Relaxed structures from a DFT study of Ir on W's site in free-standing monolayer 2H-WSe2

They can include metastable forms and reference structures, such as a clean host or a free molecule. Learned potentials proposed many of the starting structures, and made any amorphous part.

A slab (IrSe72W35, charge -2, net moment 1 μB), relaxed in r2SCAN+rVV10:
108
Lattice="19.7951 0 0 -9.8975 17.143 0 0 0 19" pbc="T T F"
Se -8.101 16.088 7.623
Se 3.274 1.94 7.832
Se 6.608 1.906 7.834
Se -4.933 10.46 7.84
Se 11.558 10.45 7.833
Se -6.564 13.285 7.775
Se -3.273 13.318 7.824
Se 9.859 13.292 7.814
Se -4.894 16.176 7.773
Se -1.629 16.186 7.841
Se 9.914 1.901 7.864
Se 13.226 1.899 7.906
Se 14.866 4.744 7.907
Se -1.653 4.782 7.913
Se 1.63 4.818 7.868
Se 4.942 4.771 7.851
Se 8.252 4.759 7.854
Se 11.562 4.751 7.875
Se -3.294 7.621 7.879
Se -0.004 7.632 7.884
Se 3.294 7.633 7.86
Se 6.595 7.615 7.85
Se 9.9 7.607 7.852
Se 13.209 7.601 7.865
Se -1.639 10.474 7.857
Se 1.649 10.482 7.862
Se 4.94 10.476 7.858
Se 8.233 10.462 7.852
Se 0.012 13.332 7.856
Se 3.3 13.338 7.884
Se 6.558 13.326 7.857
Se 1.661 16.19 7.877
Se 4.96 16.192 7.908
Se 0.034 1.93 8.025
Se 16.541 1.888 7.99
Se 8.319 16.155 8.056
W 11.552 14.23 9.382
W -6.571 17.122 9.379
W 11.55 2.85 9.544
W 4.954 2.85 9.496
W 8.249 2.852 9.513
W 3.296 5.737 9.528
W 6.597 5.713 9.514
W 9.898 5.709 9.522
W 13.203 5.712 9.545
W -4.946 8.581 9.528
W -1.652 8.591 9.541
W 1.653 8.59 9.534
W 4.95 8.572 9.519
W 8.246 8.559 9.513
W 11.552 8.56 9.513
W -6.579 11.419 9.489
W -3.295 11.429 9.507
W 0 11.434 9.526
W 3.293 11.422 9.532
W 6.579 11.427 9.525
W 9.911 11.407 9.494
W -4.94 14.279 9.451
W -1.646 14.282 9.507
W 1.64 14.283 9.538
W -3.29 17.132 9.489
W -0.003 17.137 9.526
W 14.849 2.859 9.591
W -1.61 2.971 9.648
W 1.715 2.975 9.57
W -3.301 5.746 9.569
W -0.004 5.752 9.571
W 8.216 14.131 9.56
W 4.938 14.279 9.565
W 3.288 17.131 9.565
W 6.55 17.063 9.639
Ir 19.192 0.396 9.815
Se -8.469 16.3 10.827
Se 3.313 1.843 11.136
Se 9.962 13.31 11.148
Se -6.615 13.363 11.11
Se -4.989 16.183 11.112
Se 6.593 1.89 11.163
Se 9.884 1.899 11.19
Se 13.181 1.9 11.227
Se 4.952 4.748 11.174
Se 1.678 4.844 11.245
Se 8.243 4.755 11.178
Se 11.539 4.763 11.198
Se 14.84 4.78 11.231
Se 3.31 7.636 11.192
Se 6.601 7.613 11.18
Se 9.898 7.618 11.179
Se 13.194 7.629 11.191
Se -3.309 7.662 11.213
Se 0.004 7.666 11.213
Se -4.952 10.498 11.177
Se -1.657 10.501 11.192
Se 1.645 10.487 11.199
Se 4.947 10.463 11.191
Se 8.259 10.468 11.17
Se 11.562 10.472 11.162
Se -3.319 13.345 11.154
Se -0.018 13.335 11.191
Se 3.278 13.317 11.206
Se 6.561 13.276 11.245
Se -1.67 16.184 11.174
Se 1.62 16.182 11.209
Se 16.488 1.913 11.267
Se -1.664 4.867 11.278
Se 8.133 16.039 11.335
Se 4.882 16.159 11.269
Se 0.054 2.136 11.377

A slab (IrSe72W35, charge -2, net moment 1 μB), relaxed in HSE06:
108
Lattice="19.7233 0 0 -9.8616 17.0809 0 0 0 19" pbc="T T F"
Se -8.076 16.018 7.622
Se 3.247 1.932 7.837
Se 6.577 1.898 7.833
Se 4.919 4.752 7.849
Se 6.568 7.584 7.847
Se 9.862 7.575 7.848
Se -4.916 10.423 7.835
Se 8.2 10.417 7.849
Se 11.518 10.405 7.83
Se -6.544 13.234 7.773
Se 9.823 13.224 7.807
Se -3.264 13.272 7.821
Se -4.882 16.116 7.77
Se -1.625 16.129 7.838
Se 9.877 1.895 7.859
Se 13.181 1.893 7.902
Se 8.219 4.739 7.85
Se 11.52 4.732 7.872
Se 14.812 4.728 7.903
Se -1.649 4.779 7.91
Se 1.622 4.806 7.873
Se -3.284 7.599 7.875
Se -0.005 7.612 7.88
Se 3.281 7.609 7.857
Se 13.162 7.571 7.861
Se -1.634 10.441 7.853
Se 1.643 10.449 7.858
Se 4.921 10.438 7.853
Se 0.012 13.287 7.851
Se 3.293 13.293 7.879
Se 6.542 13.278 7.854
Se 1.658 16.133 7.872
Se 4.951 16.135 7.901
Se 0.02 1.946 8.018
Se 16.486 1.885 7.989
Se 8.325 16.104 8.072
W -4.926 14.228 9.445
W 11.498 14.156 9.38
W -6.55 17.051 9.376
W 4.929 2.84 9.492
W 8.217 2.839 9.506
W 11.507 2.839 9.536
W 3.286 5.723 9.523
W 6.57 5.688 9.508
W 9.861 5.685 9.515
W 13.155 5.69 9.538
W 4.931 8.542 9.512
W 8.214 8.522 9.506
W 11.509 8.522 9.506
W -4.93 8.551 9.521
W -1.646 8.566 9.534
W 1.646 8.564 9.527
W -6.555 11.374 9.483
W -3.285 11.389 9.5
W 0 11.397 9.518
W 3.283 11.383 9.524
W 6.552 11.382 9.517
W 9.875 11.354 9.488
W -1.641 14.232 9.499
W 1.636 14.233 9.529
W -3.282 17.069 9.483
W -0.003 17.076 9.518
W 14.796 2.85 9.584
W -1.611 2.978 9.644
W 1.688 2.966 9.571
W -3.292 5.733 9.563
W -0.008 5.745 9.566
W 8.202 14.07 9.553
W 4.925 14.23 9.555
W 6.535 17.005 9.629
W 3.282 17.069 9.555
Ir 19.154 0.416 9.816
Se -8.446 16.23 10.821
Se 3.29 1.832 11.126
Se 9.927 13.242 11.144
Se -6.594 13.31 11.102
Se -3.309 13.299 11.142
Se -4.973 16.123 11.105
Se 6.564 1.882 11.152
Se 9.847 1.892 11.179
Se 13.135 1.892 11.215
Se 4.931 4.73 11.165
Se 8.211 4.735 11.168
Se 11.497 4.743 11.187
Se 1.67 4.838 11.233
Se 14.785 4.764 11.221
Se -3.299 7.641 11.203
Se 0.003 7.649 11.205
Se 3.297 7.615 11.183
Se 6.574 7.582 11.17
Se 9.861 7.585 11.169
Se 13.146 7.599 11.181
Se 4.928 10.427 11.181
Se 8.225 10.423 11.158
Se 11.522 10.426 11.152
Se -4.934 10.46 11.168
Se -1.651 10.469 11.181
Se 1.639 10.455 11.188
Se 6.543 13.228 11.232
Se -0.017 13.291 11.179
Se 3.27 13.272 11.193
Se -1.664 16.126 11.162
Se 1.618 16.125 11.195
Se 16.432 1.906 11.254
Se -1.662 4.867 11.27
Se 8.126 15.984 11.306
Se 4.873 16.101 11.256
Se 0.044 2.157 11.378

A slab (IrSe72W35, charge +2, net moment 1 μB), relaxed in HSE06:
108
Lattice="19.7233 0 0 -9.8616 17.0809 0 0 0 19" pbc="T T F"
Se 3.274 1.901 7.841
Se 6.567 1.9 7.839
Se 9.862 1.899 7.833
Se 13.156 1.899 7.839
Se 16.449 1.901 7.841
Se 0 2.007 7.818
Se 4.931 4.747 7.833
Se 8.217 4.739 7.836
Se 11.506 4.739 7.836
Se 14.793 4.747 7.833
Se -1.648 4.795 7.831
Se 1.649 4.795 7.831
Se -3.291 7.607 7.836
Se 0 7.622 7.832
Se 3.291 7.607 7.836
Se 6.573 7.582 7.834
Se 9.862 7.578 7.835
Se 13.15 7.582 7.834
Se -4.933 10.437 7.836
Se 4.933 10.437 7.836
Se 8.211 10.413 7.836
Se 11.512 10.413 7.836
Se -1.645 10.453 7.836
Se 1.645 10.453 7.836
Se 9.862 13.228 7.828
Se -6.56 13.27 7.809
Se -3.291 13.291 7.842
Se 0 13.296 7.835
Se 3.291 13.292 7.842
Se 6.56 13.27 7.809
Se -4.942 16.127 7.825
Se -1.649 16.139 7.839
Se 1.649 16.139 7.839
Se 4.942 16.127 7.825
Se -8.289 16.127 7.921
Se 8.29 16.127 7.922
W 6.555 0 9.5
W 9.862 0.008 9.5
W 13.168 0 9.5
Ir 0.001 0.224 9.5
W 8.217 2.843 9.5
W 11.506 2.843 9.5
W -1.63 2.903 9.5
W 1.63 2.903 9.5
W 4.92 2.854 9.5
W 14.803 2.854 9.5
W -3.296 5.708 9.5
W 0 5.73 9.5
W 3.296 5.708 9.5
W 6.572 5.688 9.5
W 9.862 5.685 9.5
W 13.152 5.688 9.5
W 4.937 8.541 9.5
W 8.215 8.522 9.5
W 11.508 8.522 9.5
W 14.787 8.541 9.5
W -1.645 8.556 9.5
W 1.645 8.556 9.5
W 9.862 11.349 9.5
W -6.576 11.387 9.5
W -3.293 11.39 9.5
W 0 11.4 9.5
W 3.293 11.39 9.5
W 6.576 11.388 9.5
W 8.206 14.126 9.5
W 11.517 14.126 9.5
W -4.95 14.239 9.5
W -1.644 14.242 9.5
W 1.644 14.242 9.5
W 4.95 14.239 9.5
W -6.562 17.075 9.5
W 6.562 17.075 9.5
Se -8.289 16.127 11.079
Se 8.29 16.127 11.079
Se 3.275 1.901 11.159
Se 6.567 1.9 11.161
Se 9.862 1.899 11.166
Se 13.156 1.899 11.161
Se 16.449 1.901 11.159
Se 0 2.007 11.183
Se 4.931 4.747 11.167
Se 8.217 4.739 11.163
Se 11.506 4.739 11.163
Se 14.793 4.747 11.167
Se -1.648 4.796 11.169
Se 1.649 4.796 11.169
Se -3.291 7.607 11.164
Se 0 7.622 11.167
Se 3.291 7.607 11.164
Se 6.573 7.582 11.166
Se 9.862 7.577 11.165
Se 13.15 7.582 11.166
Se -4.933 10.437 11.163
Se 4.933 10.437 11.164
Se 8.211 10.413 11.164
Se 11.512 10.413 11.164
Se -1.645 10.453 11.164
Se 1.645 10.453 11.164
Se 9.862 13.228 11.172
Se -6.56 13.27 11.191
Se -3.291 13.291 11.158
Se 0 13.296 11.165
Se 3.291 13.291 11.158
Se 6.56 13.27 11.191
Se -4.942 16.127 11.175
Se -1.649 16.139 11.161
Se 1.649 16.139 11.161
Se 4.942 16.127 11.175

A slab (IrSe72W35, charge +1), relaxed in HSE06:
108
Lattice="19.7233 0 0 -9.8616 17.0809 0 0 0 19" pbc="T T F"
Se 3.26 1.896 7.843
Se 6.56 1.894 7.84
Se 9.864 1.892 7.837
Se 13.166 1.895 7.845
Se 16.462 1.896 7.848
Se -0.002 2.061 7.792
Se 4.925 4.743 7.832
Se 8.215 4.73 7.838
Se 11.51 4.73 7.841
Se 14.798 4.743 7.837
Se -1.652 4.812 7.835
Se 1.65 4.812 7.832
Se -3.291 7.614 7.838
Se 0 7.633 7.833
Se 3.291 7.614 7.836
Se 6.569 7.574 7.836
Se 9.862 7.564 7.835
Se 13.155 7.573 7.838
Se -4.935 10.438 7.835
Se 4.935 10.438 7.836
Se 8.205 10.392 7.839
Se 11.518 10.393 7.839
Se -1.646 10.459 7.838
Se 1.647 10.459 7.838
Se 9.86 13.167 7.805
Se -6.585 13.272 7.813
Se -3.301 13.294 7.844
Se 0.002 13.3 7.837
Se 3.303 13.294 7.847
Se 6.584 13.271 7.817
Se -4.964 16.126 7.824
Se -1.654 16.138 7.841
Se 1.658 16.138 7.844
Se 4.965 16.126 7.831
Se -8.35 16.122 7.945
Se 8.347 16.123 7.949
W 9.862 0.003 9.501
Ir 0 0.33 9.5
W 8.214 2.834 9.5
W 11.51 2.835 9.503
W -1.621 2.919 9.502
W 1.62 2.919 9.499
W 4.911 2.85 9.497
W 14.813 2.852 9.504
W -3.298 5.718 9.503
W 0 5.746 9.501
W 3.298 5.717 9.499
W 6.567 5.678 9.499
W 9.862 5.674 9.501
W 13.157 5.679 9.503
W 4.935 8.543 9.5
W 8.214 8.503 9.5
W 11.509 8.504 9.501
W 14.788 8.544 9.501
W -1.645 8.564 9.501
W 1.645 8.563 9.501
W 9.861 11.321 9.5
W -6.572 11.382 9.499
W -3.298 11.391 9.5
W 0 11.406 9.501
W 3.298 11.39 9.502
W 6.572 11.381 9.501
W 8.269 14.083 9.501
W 11.453 14.083 9.498
W -4.963 14.241 9.497
W -1.648 14.241 9.499
W 1.649 14.241 9.502
W 4.964 14.24 9.503
W -6.589 17.066 9.496
W -3.319 17.076 9.498
W 3.32 17.077 9.504
W 6.589 17.067 9.503
Se -8.348 16.122 11.05
Se 8.35 16.122 11.054
Se 3.261 1.895 11.152
Se 6.558 1.893 11.156
Se 9.861 1.892 11.166
Se 13.165 1.895 11.162
Se 16.463 1.896 11.159
Se 0.001 2.06 11.208
Se 4.925 4.742 11.165
Se 8.214 4.729 11.162
Se 11.508 4.731 11.164
Se 14.798 4.744 11.17
Se -1.65 4.812 11.169
Se 1.651 4.811 11.167
Se -3.291 7.615 11.166
Se 0 7.633 11.169
Se 3.291 7.613 11.164
Se 6.568 7.573 11.164
Se 9.861 7.565 11.166
Se 13.154 7.575 11.166
Se -4.935 10.44 11.165
Se 4.935 10.437 11.166
Se 8.206 10.392 11.162
Se 11.518 10.394 11.161
Se -1.647 10.46 11.163
Se 1.646 10.459 11.164
Se 9.863 13.168 11.194
Se -6.584 13.273 11.183
Se -3.303 13.295 11.153
Se -0.001 13.3 11.165
Se 3.302 13.293 11.157
Se 6.586 13.27 11.187
Se -4.965 16.127 11.17
Se -1.657 16.138 11.157
Se 1.656 16.138 11.16
Se 4.965 16.126 11.176

A slab (IrSe72W35, net moment 1 μB), relaxed in HSE06:
108
Lattice="19.7233 0 0 -9.8616 17.0809 0 0 0 19" pbc="T T F"
Se 7.99 16.014 7.593
Se 16.403 1.903 7.742
Se 0.04 1.965 7.732
Se 4.808 16.099 7.732
Se 6.582 1.897 7.845
Se 9.845 1.905 7.812
Se 13.113 1.906 7.772
Se 4.944 4.74 7.839
Se -1.649 4.765 7.765
Se 1.666 4.77 7.783
Se 8.217 4.755 7.828
Se 11.492 4.763 7.808
Se 14.778 4.763 7.783
Se -3.295 7.598 7.805
Se -0.002 7.589 7.807
Se 3.295 7.588 7.82
Se 6.582 7.601 7.829
Se 9.861 7.613 7.828
Se 13.138 7.613 7.816
Se -4.935 10.448 7.831
Se -1.654 10.435 7.816
Se 1.63 10.423 7.809
Se 4.92 10.423 7.812
Se 8.233 10.462 7.826
Se 11.501 10.473 7.846
Se 6.529 13.243 7.792
Se -3.297 13.285 7.847
Se -0.024 13.271 7.812
Se 3.242 13.255 7.785
Se -1.655 16.125 7.825
Se 1.594 16.121 7.791
Se 3.331 1.85 7.881
Se -6.572 13.32 7.891
Se 9.924 13.358 7.874
Se -4.932 16.127 7.886
Se -8.302 16.234 8.099
Ir 19.207 0.091 9.196
W 13.106 0 9.434
W 14.771 2.846 9.419
W -1.627 2.853 9.391
W 16.436 5.683 9.449
W 4.874 14.227 9.431
W 8.154 14.275 9.425
W 6.476 17.017 9.361
W 9.853 0.002 9.473
W 1.71 2.904 9.461
W 4.956 2.854 9.518
W 8.226 2.857 9.492
W 11.499 2.854 9.459
W -0.003 5.677 9.453
W 3.287 5.695 9.484
W 6.581 5.708 9.494
W 9.861 5.709 9.483
W 13.145 5.702 9.463
W -1.648 8.531 9.47
W 1.642 8.531 9.474
W 4.929 8.542 9.485
W 14.791 8.538 9.479
W 8.22 8.563 9.49
W 11.503 8.558 9.491
W -6.562 11.388 9.51
W -3.282 11.377 9.494
W -0.007 11.375 9.476
W 3.271 11.376 9.468
W 6.561 11.377 9.473
W 9.852 11.428 9.504
W -4.904 14.229 9.547
W -1.639 14.228 9.492
W 1.624 14.223 9.46
W -3.256 17.078 9.513
W -8.157 14.257 9.618
W -6.477 17.076 9.635
Se 0.053 1.766 10.961
Se 16.435 1.865 11.032
Se 8.14 16.145 11.032
Se 9.877 1.902 11.138
Se 13.152 1.898 11.101
Se -1.644 4.695 11.099
Se 11.512 4.748 11.129
Se 14.794 4.725 11.104
Se 1.629 4.758 11.147
Se -3.285 7.567 11.127
Se -0.007 7.569 11.124
Se 3.283 7.592 11.144
Se 9.862 7.605 11.149
Se 13.149 7.588 11.14
Se -1.637 10.416 11.144
Se 1.637 10.426 11.136
Se 4.916 10.442 11.139
Se 0.007 13.271 11.14
Se 3.267 13.279 11.12
Se 6.531 13.3 11.095
Se 1.636 16.128 11.12
Se 4.88 16.128 11.086
Se 3.302 1.939 11.195
Se 6.605 1.906 11.172
Se 4.938 4.768 11.16
Se 8.228 4.758 11.152
Se 6.578 7.608 11.151
Se -4.918 10.418 11.158
Se 8.208 10.464 11.153
Se 11.495 10.456 11.159
Se -6.52 13.244 11.217
Se -3.25 13.26 11.174
Se 9.821 13.354 11.158
Se -4.823 16.112 11.235
Se -1.611 16.125 11.159
Se -7.967 16.038 11.407

A slab (IrSe72W35, net moment 1 μB), relaxed in HSE06:
108
Lattice="19.7233 0 0 -9.8616 17.0809 0 0 0 19" pbc="T T F"
Se 3.27 1.892 7.846
Se 6.562 1.893 7.844
Se 9.858 1.893 7.837
Se 13.153 1.892 7.843
Se 16.449 1.906 7.849
Se -0.009 2.056 7.79
Se 4.925 4.744 7.835
Se 8.213 4.735 7.839
Se 11.505 4.735 7.84
Se 14.792 4.745 7.836
Se -1.651 4.806 7.831
Se 1.649 4.797 7.837
Se -3.292 7.61 7.837
Se 0 7.626 7.833
Se 3.29 7.612 7.837
Se 6.568 7.581 7.838
Se 9.859 7.574 7.836
Se 13.151 7.58 7.837
Se -4.932 10.436 7.835
Se 4.935 10.443 7.836
Se 8.204 10.408 7.841
Se 11.515 10.406 7.841
Se -1.645 10.453 7.837
Se 1.645 10.454 7.837
Se 9.861 13.196 7.812
Se -6.57 13.268 7.812
Se -3.295 13.287 7.846
Se 0 13.292 7.836
Se 3.297 13.29 7.847
Se 6.583 13.288 7.818
Se -4.941 16.12 7.823
Se -1.651 16.132 7.84
Se 1.646 16.133 7.841
Se 4.932 16.118 7.806
Se -8.304 16.115 7.939
Se 8.354 16.18 7.979
W 9.857 0 9.5
Ir 0.095 0.312 9.5
W 8.214 2.838 9.5
W 11.502 2.837 9.5
W -1.649 2.926 9.5
W 1.633 2.906 9.5
W 4.915 2.85 9.5
W 14.797 2.852 9.5
W -3.296 5.715 9.5
W -0.003 5.738 9.5
W 3.296 5.716 9.5
W 6.567 5.684 9.5
W 9.859 5.682 9.5
W 13.15 5.686 9.5
W 4.933 8.547 9.5
W 8.213 8.515 9.5
W 11.507 8.514 9.5
W 14.788 8.543 9.5
W -1.645 8.559 9.5
W 1.644 8.56 9.5
W 9.86 11.341 9.5
W -6.565 11.385 9.5
W -3.293 11.385 9.5
W 0 11.399 9.5
W 3.292 11.387 9.5
W 6.568 11.395 9.5
W 8.26 14.11 9.5
W 11.48 14.081 9.5
W -4.951 14.237 9.5
W -1.644 14.236 9.5
W 1.641 14.237 9.5
W 4.953 14.247 9.5
W -6.551 17.062 9.5
W -3.306 17.069 9.5
W 3.304 17.066 9.5
W 6.505 17.072 9.5
Se 8.354 16.18 11.021
Se -8.304 16.115 11.061
Se 3.27 1.892 11.154
Se 6.562 1.893 11.156
Se 9.858 1.893 11.163
Se 13.153 1.892 11.157
Se 16.449 1.906 11.151
Se -0.009 2.056 11.21
Se 4.925 4.744 11.165
Se 8.213 4.735 11.161
Se 11.505 4.735 11.16
Se 14.792 4.745 11.164
Se -1.651 4.806 11.169
Se 1.649 4.797 11.163
Se -3.292 7.61 11.163
Se 0 7.626 11.167
Se 3.29 7.612 11.163
Se 6.569 7.581 11.162
Se 9.859 7.574 11.164
Se 13.151 7.58 11.163
Se -4.932 10.436 11.165
Se 4.935 10.443 11.164
Se 8.204 10.408 11.159
Se 11.515 10.406 11.159
Se -1.645 10.453 11.163
Se 1.645 10.454 11.163
Se 9.861 13.196 11.188
Se -6.57 13.268 11.188
Se -3.295 13.287 11.155
Se 0 13.292 11.165
Se 3.297 13.29 11.153
Se 6.583 13.288 11.182
Se -4.941 16.12 11.177
Se -1.651 16.132 11.16
Se 1.646 16.133 11.159
Se 4.932 16.118 11.195

A slab (IrSe72W35, charge -1), relaxed in HSE06:
108
Lattice="19.7233 0 0 -9.8616 17.0809 0 0 0 19" pbc="T T F"
Se 3.345 1.946 7.825
Se 6.602 1.899 7.842
Se 9.881 1.894 7.839
Se 13.173 1.888 7.843
Se 8.235 4.743 7.839
Se 11.525 4.736 7.841
Se 14.816 4.733 7.843
Se -1.63 4.773 7.832
Se 1.662 4.814 7.803
Se 4.949 4.768 7.842
Se -3.284 7.603 7.839
Se 0.001 7.614 7.842
Se 3.292 7.611 7.835
Se 6.581 7.59 7.836
Se 9.874 7.581 7.839
Se 13.164 7.581 7.839
Se -4.938 10.449 7.84
Se 1.633 10.448 7.835
Se 4.919 10.429 7.834
Se 8.209 10.413 7.841
Se 11.521 10.417 7.841
Se -1.653 10.452 7.837
Se 6.529 13.239 7.803
Se 9.852 13.214 7.822
Se -6.597 13.307 7.819
Se -0.014 13.29 7.836
Se 3.272 13.279 7.842
Se -4.958 16.144 7.819
Se -1.653 16.137 7.84
Se 1.639 16.128 7.838
Se 4.918 16.111 7.83
Se 16.477 1.878 7.851
Se 0.083 1.988 7.869
Se -3.311 13.301 7.85
Se 8.189 16.023 7.87
Se -8.412 16.248 8.018
W 3.347 0.088 9.499
Ir 19.392 0.199 9.5
W 8.244 2.847 9.5
W 11.527 2.837 9.5
W 14.823 2.833 9.501
W -1.605 2.902 9.501
W 4.968 2.866 9.5
W 1.794 2.979 9.5
W -3.272 5.706 9.501
W 0.014 5.715 9.5
W 3.286 5.726 9.5
W 6.594 5.702 9.5
W 9.878 5.686 9.5
W 13.169 5.684 9.501
W -4.927 8.546 9.5
W 4.934 8.542 9.499
W 8.223 8.522 9.499
W 11.52 8.521 9.5
W -1.647 8.559 9.5
W 1.648 8.558 9.499
W 9.865 11.349 9.499
W -6.573 11.408 9.499
W -3.296 11.394 9.5
W -0.01 11.396 9.499
W 3.278 11.38 9.499
W 6.549 11.375 9.499
W 8.184 14.045 9.499
W 11.459 14.142 9.499
W -1.651 14.242 9.5
W 1.63 14.232 9.499
W 4.924 14.217 9.499
W -4.97 14.259 9.499
W 6.549 17.025 9.5
W -3.302 17.073 9.5
W 0 17.079 9.5
W 3.288 17.066 9.5
Se -8.412 16.247 10.981
Se 16.477 1.878 11.149
Se 0.084 1.987 11.132
Se -3.311 13.301 11.149
Se 8.189 16.022 11.129
Se 3.346 1.945 11.175
Se 6.602 1.899 11.158
Se 9.88 1.893 11.162
Se 13.173 1.887 11.158
Se 8.234 4.743 11.161
Se 11.524 4.736 11.159
Se 14.815 4.733 11.158
Se -1.629 4.773 11.169
Se 1.662 4.814 11.197
Se 4.95 4.768 11.157
Se -3.284 7.603 11.162
Se 0.001 7.614 11.158
Se 3.293 7.612 11.164
Se 6.58 7.591 11.162
Se 9.873 7.581 11.16
Se 13.163 7.581 11.162
Se -4.938 10.449 11.16
Se 1.633 10.448 11.163
Se 4.919 10.429 11.163
Se 8.209 10.413 11.156
Se 11.52 10.417 11.158
Se -1.653 10.453 11.163
Se 6.529 13.239 11.195
Se 9.852 13.214 11.175
Se -6.598 13.307 11.179
Se -0.014 13.29 11.163
Se 3.272 13.278 11.156
Se -4.959 16.144 11.18
Se -1.653 16.136 11.16
Se 1.639 16.127 11.161
Se 4.918 16.11 11.169

A slab (IrSe72W35, charge -2, net moment 1 μB), relaxed in HSE06:
108
Lattice="19.7233 0 0 -9.8616 17.0809 0 0 0 19" pbc="T T F"
Se 8.014 15.961 7.619
Se 16.426 1.896 7.745
Se 0.082 2.047 7.694
Se -1.646 4.807 7.742
Se 4.815 16.085 7.729
Se 6.593 1.888 7.847
Se 9.854 1.895 7.818
Se 13.129 1.893 7.779
Se 4.947 4.745 7.841
Se 8.223 4.747 7.83
Se 1.677 4.798 7.767
Se 11.502 4.751 7.812
Se 14.79 4.758 7.784
Se -3.294 7.614 7.804
Se 0.002 7.61 7.806
Se 3.295 7.598 7.818
Se 6.582 7.594 7.829
Se 9.866 7.601 7.831
Se 13.147 7.605 7.82
Se -1.658 10.448 7.82
Se 1.626 10.432 7.811
Se 4.915 10.416 7.816
Se 8.23 10.444 7.834
Se -4.936 10.456 7.837
Se 11.514 10.453 7.847
Se 6.506 13.213 7.767
Se -0.03 13.275 7.818
Se 3.239 13.252 7.794
Se -1.664 16.122 7.831
Se 1.595 16.116 7.796
Se 3.358 1.86 7.855
Se -6.588 13.325 7.895
Se -3.31 13.295 7.857
Se 9.92 13.315 7.874
Se -4.963 16.134 7.899
Se -8.416 16.277 8.18
Ir 19.081 0.28 9.18
W 14.791 2.84 9.415
W -1.598 2.917 9.37
W 1.779 2.94 9.446
W -3.279 5.702 9.444
W 0 5.698 9.443
W 8.137 14.135 9.428
W 4.882 14.213 9.433
W 6.478 16.985 9.354
W 3.251 17.064 9.437
W 11.511 2.842 9.462
W 4.966 2.851 9.511
W 8.236 2.851 9.493
W 3.28 5.714 9.482
W 6.588 5.704 9.493
W 9.868 5.697 9.484
W 13.157 5.694 9.463
W -4.929 8.543 9.481
W -1.647 8.546 9.47
W 1.645 8.544 9.475
W 4.929 8.538 9.487
W 8.22 8.545 9.491
W 11.511 8.543 9.493
W -6.562 11.387 9.517
W -3.285 11.384 9.5
W -0.009 11.38 9.481
W 3.267 11.372 9.472
W 6.548 11.371 9.476
W 9.865 11.391 9.507
W -1.644 14.23 9.499
W 1.62 14.222 9.465
W -3.266 17.068 9.517
W -0.009 17.073 9.478
W 3.351 0.046 9.621
W -8.18 14.225 9.625
W -4.924 14.231 9.555
Se 0.078 1.813 10.924
Se 16.472 1.859 11.01
Se 8.187 16.088 10.981
Se 9.885 1.895 11.138
Se 13.173 1.888 11.096
Se -1.636 4.722 11.098
Se 11.523 4.737 11.128
Se 14.812 4.718 11.098
Se 1.633 4.774 11.145
Se 4.94 4.769 11.15
Se -3.281 7.576 11.127
Se -0.004 7.581 11.119
Se 3.282 7.598 11.146
Se 9.867 7.591 11.149
Se 13.159 7.578 11.14
Se -1.64 10.425 11.148
Se 1.634 10.431 11.141
Se 4.912 10.433 11.142
Se 8.205 10.443 11.15
Se 0.002 13.274 11.146
Se 3.267 13.277 11.119
Se 6.51 13.271 11.125
Se 1.639 16.123 11.124
Se 4.899 16.118 11.089
Se 6.609 1.902 11.168
Se 3.321 1.961 11.193
Se 8.232 4.75 11.151
Se 6.577 7.599 11.152
Se -4.92 10.422 11.161
Se 11.506 10.434 11.166
Se -6.536 13.248 11.231
Se -3.264 13.27 11.178
Se 9.81 13.301 11.161
Se -4.872 16.13 11.227
Se -1.623 16.125 11.164
Se -8.046 16.064 11.381
